Relaxed structures from a DFT study of the etch step (*Ge)2(*GeCl)GeCl + HCl(g) → (*Ge)(*GeCl)GeCl2 + *GeH (HCl breaking the Ge-Ge back bond) on Ge(100)-(2×1), with one Cl on each dimer atom

They can include metastable forms and reference structures, such as a clean host or a free molecule. Learned potentials proposed many of the starting structures, and made any amorphous part.

A slab (Cl9Ge56H17), relaxed in r2SCAN+rVV10 with the first 32 atoms held:
82
Lattice="11.3135 0 0 0 11.3135 0 0 0 27.5" pbc="T T F"
H 3.676 0.848 6.005
H 9.331 0.846 6
H 4.809 1.98 6.005
H 10.467 1.982 6
H 0.846 3.674 6
H 6.505 3.676 6.005
H 1.982 4.811 6
H 7.637 4.809 6.005
H 3.674 6.503 6
H 9.333 6.505 6.005
H 4.811 7.639 6
H 10.465 7.637 6.005
H 0.848 9.333 6.005
H 6.503 9.331 6
H 1.98 10.465 6.005
H 7.639 10.467 6
Ge 2.828 0 6.937
Ge 8.485 0 6.937
Ge 0 2.828 6.937
Ge 5.657 2.828 6.937
Ge 2.828 5.657 6.937
Ge 8.485 5.657 6.937
Ge 0 8.485 6.937
Ge 5.657 8.485 6.937
Ge 1.414 1.414 8.351
Ge 7.071 1.414 8.351
Ge 4.243 4.243 8.351
Ge 9.899 4.243 8.351
Ge 1.414 7.071 8.351
Ge 7.071 7.071 8.351
Ge 4.243 9.899 8.351
Ge 9.899 9.899 8.351
Ge 11.294 0.02 9.757
Ge 2.809 2.848 9.757
Ge 8.505 2.809 9.757
Ge 0.019 5.638 9.757
Ge 5.638 5.676 9.757
Ge 2.848 8.466 9.757
Ge 8.466 8.505 9.757
Ge 5.676 11.294 9.757
Ge 4.243 1.414 11.092
Ge 7.072 4.242 11.092
Ge 9.898 7.071 11.092
Ge 1.414 9.9 11.092
Ge 9.899 1.414 11.242
Ge 1.413 4.242 11.241
Ge 4.244 7.072 11.241
Ge 7.071 9.899 11.242
Ge 2.828 0.001 12.466
Ge 5.659 2.827 12.463
Ge 8.485 5.657 12.466
Ge -0.001 8.486 12.465
Ge 8.484 0.001 12.697
Ge -0.001 2.828 12.696
Ge 2.83 5.655 12.692
Ge 5.657 8.485 12.696
Ge 1.478 1.352 14.008
Ge 7.007 1.478 14.01
Ge 4.307 4.177 14.001
Ge 9.834 4.304 14.007
Ge 7.133 7.007 14.009
Ge 1.352 7.132 14.002
Ge 9.962 9.836 14.009
Ge 4.181 9.965 14.007
Ge 5.132 0.525 15.264
Ge 3.349 2.311 15.262
Ge 7.96 3.353 15.264
Ge 6.173 5.136 15.262
Ge 10.792 6.179 15.254
Ge 9.007 7.962 15.262
Ge 2.305 9.007 15.253
Ge 0.523 10.793 15.261
Cl 5.65 -0.001 17.283
Cl 8.486 2.836 17.282
Cl 2.834 2.858 17.275
Cl 0.008 5.658 17.278
Cl 5.625 5.65 17.275
Cl 2.829 8.485 17.28
Cl 8.492 8.472 17.285
Cl 0.012 11.308 17.284
H 2.508 6.032 18.583
Cl 2.823 5.654 19.767

A slab (Cl9Ge56H17), relaxed in r2SCAN+rVV10 with the first 32 atoms held:
82
Lattice="11.3135 0 0 0 11.3135 0 0 0 27.5" pbc="T T F"
H 3.676 0.848 6.005
H 9.331 0.846 6
H 4.809 1.98 6.005
H 10.467 1.982 6
H 0.846 3.674 6
H 6.505 3.676 6.005
H 1.982 4.811 6
H 7.637 4.809 6.005
H 3.674 6.503 6
H 9.333 6.505 6.005
H 4.811 7.639 6
H 10.465 7.637 6.005
H 0.848 9.333 6.005
H 6.503 9.331 6
H 1.98 10.465 6.005
H 7.639 10.467 6
Ge 2.828 0 6.937
Ge 8.485 0 6.937
Ge 0 2.828 6.937
Ge 5.657 2.828 6.937
Ge 2.828 5.657 6.937
Ge 8.485 5.657 6.937
Ge 0 8.485 6.937
Ge 5.657 8.485 6.937
Ge 1.414 1.414 8.351
Ge 7.071 1.414 8.351
Ge 4.243 4.243 8.351
Ge 9.899 4.243 8.351
Ge 1.414 7.071 8.351
Ge 7.071 7.071 8.351
Ge 4.243 9.899 8.351
Ge 9.899 9.899 8.351
Ge 11.3 0.015 9.757
Ge 2.814 2.841 9.756
Ge 8.5 2.815 9.756
Ge 0.015 5.64 9.757
Ge 5.638 5.683 9.759
Ge 2.855 8.466 9.758
Ge 8.459 8.504 9.757
Ge 5.675 11.288 9.759
Ge 4.242 1.402 11.098
Ge 7.07 4.255 11.096
Ge 9.884 7.068 11.093
Ge 1.431 9.902 11.095
Ge 9.891 1.407 11.227
Ge 1.427 4.251 11.228
Ge 4.262 7.091 11.254
Ge 7.05 9.877 11.251
Ge 0.002 8.482 12.443
Ge 5.656 2.83 12.454
Ge 8.46 5.68 12.492
Ge 2.853 11.291 12.496
Ge 0.004 2.829 12.65
Ge 2.849 5.669 12.681
Ge 8.465 11.3 12.672
Ge 5.653 8.487 12.771
Ge 1.469 1.367 13.963
Ge 6.998 1.462 13.984
Ge 4.319 4.192 13.997
Ge 9.849 4.292 13.955
Ge 1.368 7.144 13.981
Ge 9.957 9.837 13.971
Ge 7.12 6.995 14.117
Ge 4.183 9.971 14.121
Ge 3.307 2.349 15.23
Ge 8.02 3.297 15.217
Ge 10.843 6.127 15.218
Ge 9.099 7.928 15.235
Ge 0.483 10.839 15.218
Ge 5.114 0.608 15.299
Ge 6.215 5.035 15.305
Ge 2.222 9.035 15.279
Cl 5.556 8.455 16.764
H 6.816 8.57 17.096
Cl 11.27 0.076 17.228
Cl 8.628 2.774 17.211
Cl 2.709 2.867 17.228
Cl 0.003 5.58 17.242
Cl 8.873 8.469 17.348
Cl 5.661 0.468 17.376
Cl 5.725 5.152 17.396
Cl 2.373 8.497 17.359

A slab (Cl9Ge56H17), relaxed in r2SCAN+rVV10 with the first 32 atoms held:
82
Lattice="11.3135 0 0 0 11.3135 0 0 0 27.5" pbc="T T F"
H 3.676 0.848 6.005
H 9.331 0.846 6
H 4.809 1.98 6.005
H 10.467 1.982 6
H 0.846 3.674 6
H 6.505 3.676 6.005
H 1.982 4.811 6
H 7.637 4.809 6.005
H 3.674 6.503 6
H 9.333 6.505 6.005
H 4.811 7.639 6
H 10.465 7.637 6.005
H 0.848 9.333 6.005
H 6.503 9.331 6
H 1.98 10.465 6.005
H 7.639 10.467 6
Ge 2.828 0 6.937
Ge 8.485 0 6.937
Ge 0 2.828 6.937
Ge 5.657 2.828 6.937
Ge 2.828 5.657 6.937
Ge 8.485 5.657 6.937
Ge 0 8.485 6.937
Ge 5.657 8.485 6.937
Ge 1.414 1.414 8.351
Ge 7.071 1.414 8.351
Ge 4.243 4.243 8.351
Ge 9.899 4.243 8.351
Ge 1.414 7.071 8.351
Ge 7.071 7.071 8.351
Ge 4.243 9.899 8.351
Ge 9.899 9.899 8.351
Ge 11.294 0.019 9.757
Ge 2.809 2.848 9.757
Ge 8.505 2.809 9.757
Ge 0.02 5.637 9.757
Ge 5.637 5.676 9.757
Ge 2.847 8.466 9.757
Ge 8.466 8.504 9.757
Ge 5.676 11.294 9.757
Ge 4.242 1.414 11.092
Ge 7.071 4.242 11.093
Ge 9.9 7.071 11.093
Ge 1.414 9.9 11.093
Ge 9.9 1.415 11.243
Ge 1.414 4.242 11.243
Ge 4.242 7.07 11.242
Ge 7.072 9.9 11.242
Ge 2.828 0.001 12.466
Ge 5.657 2.828 12.466
Ge 8.487 5.655 12.466
Ge 0.001 8.485 12.467
Ge 8.485 0.001 12.696
Ge 0.001 2.828 12.698
Ge 2.827 5.656 12.696
Ge 5.655 8.487 12.693
Ge 1.478 1.35 14.011
Ge 7.007 1.477 14.009
Ge 4.303 4.177 14.008
Ge 9.836 4.305 14.011
Ge 7.133 7.008 14.002
Ge 1.352 7.135 14.01
Ge 9.965 9.838 14.008
Ge 4.179 9.963 14.007
Ge 5.136 0.519 15.264
Ge 3.353 2.303 15.265
Ge 7.962 3.35 15.263
Ge 6.179 5.134 15.254
Ge 10.792 6.179 15.263
Ge 9.007 7.962 15.253
Ge 2.31 9.005 15.265
Ge 0.525 10.789 15.265
Cl 2.836 2.828 17.284
Cl 8.473 2.833 17.286
Cl 5.65 5.661 17.277
Cl 11.308 5.667 17.285
Cl 2.857 8.486 17.276
Cl 8.482 8.494 17.277
Cl 0.001 11.309 17.283
Cl 5.653 11.294 17.279
H 6.04 8.115 18.586
Cl 5.633 8.465 19.75

A slab (Cl9Ge56H17), relaxed in r2SCAN+rVV10 with the first 32 atoms held:
82
Lattice="11.3135 0 0 0 11.3135 0 0 0 27.5" pbc="T T F"
H 3.676 0.848 6.005
H 9.331 0.846 6
H 4.809 1.98 6.005
H 10.467 1.982 6
H 0.846 3.674 6
H 6.505 3.676 6.005
H 1.982 4.811 6
H 7.637 4.809 6.005
H 3.674 6.503 6
H 9.333 6.505 6.005
H 4.811 7.639 6
H 10.465 7.637 6.005
H 0.848 9.333 6.005
H 6.503 9.331 6
H 1.98 10.465 6.005
H 7.639 10.467 6
Ge 2.828 0 6.937
Ge 8.485 0 6.937
Ge 0 2.828 6.937
Ge 5.657 2.828 6.937
Ge 2.828 5.657 6.937
Ge 8.485 5.657 6.937
Ge 0 8.485 6.937
Ge 5.657 8.485 6.937
Ge 1.414 1.414 8.351
Ge 7.071 1.414 8.351
Ge 4.243 4.243 8.351
Ge 9.899 4.243 8.351
Ge 1.414 7.071 8.351
Ge 7.071 7.071 8.351
Ge 4.243 9.899 8.351
Ge 9.899 9.899 8.351
Ge 8.47 8.505 9.745
Ge 5.662 0.016 9.75
Ge 11.284 0.022 9.755
Ge 2.816 2.848 9.764
Ge 8.49 2.812 9.761
Ge 0.044 5.626 9.765
Ge 5.634 5.67 9.762
Ge 2.849 8.447 9.752
Ge 4.247 1.443 11.13
Ge 7.047 4.229 11.115
Ge 9.91 7.066 11.065
Ge 1.406 9.882 11.06
Ge 9.886 1.423 11.242
Ge 7.082 9.944 11.184
Ge 1.453 4.237 11.278
Ge 4.246 7.062 11.253
Ge 8.486 5.666 12.427
Ge 0.003 8.47 12.444
Ge 2.803 11.298 12.424
Ge 5.66 2.841 12.564
Ge 5.658 8.563 12.598
Ge 11.3 2.83 12.693
Ge 8.478 11.306 12.696
Ge 2.882 5.636 12.781
Ge 7.143 7.111 13.853
Ge 1.414 1.277 13.96
Ge 9.817 4.331 13.983
Ge 1.33 7.109 13.999
Ge 9.946 9.799 13.983
Ge 4.16 9.958 13.951
Ge 6.991 1.421 14.062
Ge 4.307 4.11 14.201
H 6.15 6.127 14.484
Ge 2.312 8.97 15.212
Ge 5.076 0.455 15.306
Ge 3.209 2.207 15.286
Ge 8.112 3.206 15.318
Ge 10.752 6.192 15.263
Ge 8.965 7.964 15.252
Ge 0.51 10.718 15.252
Ge 6.025 4.404 16.055
Cl 9.093 2.413 17.063
Cl 2.239 2.802 17.121
Cl 6.079 6.245 17.174
Cl 2.83 8.407 17.221
Cl 5.631 10.915 17.201
Cl 11.211 5.711 17.305
Cl 8.579 8.623 17.26
Cl 0.115 11.105 17.327
Cl 5.542 3.002 17.64

A slab (Cl9Ge56H17), relaxed in r2SCAN+rVV10 with the first 32 atoms held:
82
Lattice="11.3135 0 0 0 11.3135 0 0 0 27.5" pbc="T T F"
H 3.676 0.848 6.005
H 9.331 0.846 6
H 4.809 1.98 6.005
H 10.467 1.982 6
H 0.846 3.674 6
H 6.505 3.676 6.005
H 1.982 4.81 6
H 7.637 4.809 6.005
H 3.674 6.503 6
H 9.333 6.505 6.005
H 4.81 7.639 6
H 10.465 7.637 6.005
H 0.848 9.333 6.005
H 6.503 9.331 6
H 1.98 10.465 6.005
H 7.639 10.467 6
Ge 2.828 0 6.937
Ge 8.485 0 6.937
Ge 0 2.828 6.937
Ge 5.657 2.828 6.937
Ge 2.828 5.657 6.937
Ge 8.485 5.657 6.937
Ge 0 8.485 6.937
Ge 5.657 8.485 6.937
Ge 1.414 1.414 8.351
Ge 7.071 1.414 8.351
Ge 4.243 4.243 8.351
Ge 9.899 4.243 8.351
Ge 1.414 7.071 8.351
Ge 7.071 7.071 8.351
Ge 4.243 9.899 8.351
Ge 9.899 9.899 8.351
Ge 2.808 2.844 9.745
Ge 11.291 0.029 9.756
Ge 8.501 2.824 9.764
Ge 5.644 5.679 9.763
Ge 11.299 5.651 9.751
Ge 2.866 8.464 9.753
Ge 8.467 8.496 9.765
Ge 5.688 11.269 9.764
Ge 4.249 1.403 11.065
Ge 7.084 4.267 11.119
Ge 9.872 7.066 11.133
Ge 1.431 9.906 11.062
Ge 9.892 1.426 11.244
Ge 1.369 4.232 11.187
Ge 4.254 7.067 11.255
Ge 7.077 9.86 11.278
Ge 5.646 2.827 12.429
Ge 0.018 8.511 12.431
Ge 2.846 11.309 12.444
Ge 2.753 5.653 12.602
Ge 8.475 5.654 12.57
Ge 8.484 0.01 12.694
Ge 0.008 2.835 12.698
Ge 5.679 8.432 12.784
Ge 4.204 4.167 13.858
Ge 1.516 1.365 13.983
Ge 6.98 1.491 13.981
Ge 1.357 7.15 13.956
Ge 10.035 9.898 13.965
Ge 4.202 9.979 14.001
Ge 9.891 4.318 14.068
Ge 7.205 7.006 14.208
H 5.185 5.157 14.497
Ge 2.342 9 15.219
Ge 5.122 0.555 15.265
Ge 3.352 2.344 15.254
Ge 8.101 3.196 15.317
Ge 10.862 6.231 15.31
Ge 9.116 8.097 15.293
Ge 0.595 10.804 15.252
Ge 6.906 5.285 16.056
Cl 8.882 2.211 17.066
Cl 8.555 9.055 17.142
Cl 5.068 5.232 17.183
Cl 0.403 5.686 17.208
Cl 2.902 8.489 17.232
Cl 5.603 0.089 17.306
Cl 2.695 2.736 17.259
Cl 0.213 11.216 17.323
Cl 8.316 5.761 17.638
